Relaxed structures: P4/nmm PrOCl(001) on Pm-3m BaSnO3(100)

1 cell of PrOCl(001) on 1 of BaSnO3(100), with [010] along [010]; the film is strained by +1.4% and +1.4% in the plane and −1.4% along its normal. The learned potential PET-MAD placed the film on the substrate, for up to three pairs of terminations. DFT then relaxed up to 6 Å on each side of the interface, with the rest of the substrate held and the rest of the film rigid, and the same atoms of each slab alone.

The interface (5 Ba, 6 Cl, 21 O, 6 Pr and 5 Sn atoms), relaxed in r2SCAN+rVV10:
43
Lattice="4.1233 0 0 0 4.1233 0 0 0 53.76" pbc="T T F"
O 2.059 2.06 7.036
Ba 0.001 4.122 7.16
O 0 2.06 9.096
Sn 2.061 2.059 9.075
O 2.062 4.122 9.097
O 2.061 2.062 11.146
Ba 4.121 4.12 11.175
O 2.062 0 13.209
O 0 2.062 13.209
Sn 2.062 2.062 13.209
Ba 0 0 15.271
O 2.062 2.062 15.271
O 2.062 0 17.332
O 0 2.062 17.332
Sn 2.062 2.062 17.332
Ba 0 0 19.394
O 2.062 2.062 19.394
Sn 2.063 2.062 21.446
O 2.063 0 21.456
O 0.001 2.062 21.456
O 2.064 2.063 23.502
Ba 0.002 0.001 23.56
Sn 2.064 2.063 25.519
O 2.064 0.001 25.588
O 0.003 2.063 25.588
Cl 2.072 2.066 28.198
Pr 0.013 0.006 29.4
O 2.075 0.006 30.59
O 0.013 2.068 30.59
Pr 2.075 2.068 31.765
Cl 0.014 0.006 33.081
Cl 2.076 2.069 34.816
Pr 0.014 0.007 36.132
O 2.076 0.007 37.302
O 0.014 2.068 37.305
Pr 2.076 2.068 38.475
Cl 0.014 0.006 39.792
Cl 2.076 2.069 41.526
Pr 0.013 0.007 42.89
O 2.08 0.008 44.084
O 0.017 2.07 44.085
Pr 2.075 2.069 45.286
Cl 0.012 0.01 46.694

The strained slab of P4/nmm PrOCl(001) alone (6 Cl, 6 O and 6 Pr atoms), relaxed in r2SCAN+rVV10:
18
Lattice="4.1233 0 0 0 4.1233 0 0 0 32" pbc="T T F"
Cl 2.082 2.073 6.715
Pr 0.021 0.011 8.11
O 2.082 0.011 9.285
O 0.021 2.073 9.285
Pr 2.083 2.073 10.457
Cl 0.021 0.01 11.777
Cl 2.082 2.073 13.512
Pr 0.021 0.011 14.828
O 2.082 0.011 15.998
O 0.021 2.072 16.001
Pr 2.082 2.072 17.171
Cl 0.021 0.01 18.488
Cl 2.082 2.073 20.222
Pr 0.02 0.011 21.586
O 2.086 0.012 22.779
O 0.024 2.074 22.781
Pr 2.081 2.073 23.983
Cl 0.018 0.013 25.39

The interface (5 Ba, 6 Cl, 21 O, 6 Pr and 5 Sn atoms), relaxed in r2SCAN+rVV10:
43
Lattice="4.1233 0 0 0 4.1233 0 0 0 53.76" pbc="T T F"
Sn 2.06 2.06 6.824
O 4.122 2.059 6.806
O 2.064 4.122 6.806
Ba 4.122 4.12 8.797
O 2.062 2.061 8.851
O 0.001 2.061 10.907
Sn 2.062 2.06 10.912
O 2.064 4.122 10.907
Ba 0 0 12.967
O 2.062 2.062 12.967
O 2.062 0 15.029
O 0 2.062 15.029
Sn 2.062 2.062 15.029
Ba 0 0 17.09
O 2.062 2.062 17.09
O 2.062 0 19.152
O 0 2.062 19.152
Sn 2.062 2.062 19.152
Ba 4.123 0 21.187
O 2.061 2.062 21.211
O 2.061 0 23.249
O 4.123 2.062 23.249
Sn 2.061 2.062 23.289
Ba 4.121 0.001 25.164
O 2.061 2.061 25.339
Cl 4.108 4.121 28.334
Pr 2.046 2.059 29.626
O 4.107 2.059 30.806
O 2.046 4.121 30.806
Pr 4.107 4.121 31.979
Cl 2.044 2.059 33.298
Cl 4.106 4.122 35.032
Pr 2.044 2.06 36.348
O 4.106 2.06 37.519
O 2.044 4.121 37.521
Pr 4.106 4.121 38.691
Cl 2.044 2.059 40.008
Cl 4.106 4.122 41.743
Pr 2.043 2.06 43.106
O 4.11 2.061 44.3
O 2.047 4.123 44.302
Pr 4.105 4.122 45.503
Cl 2.042 2.062 46.91
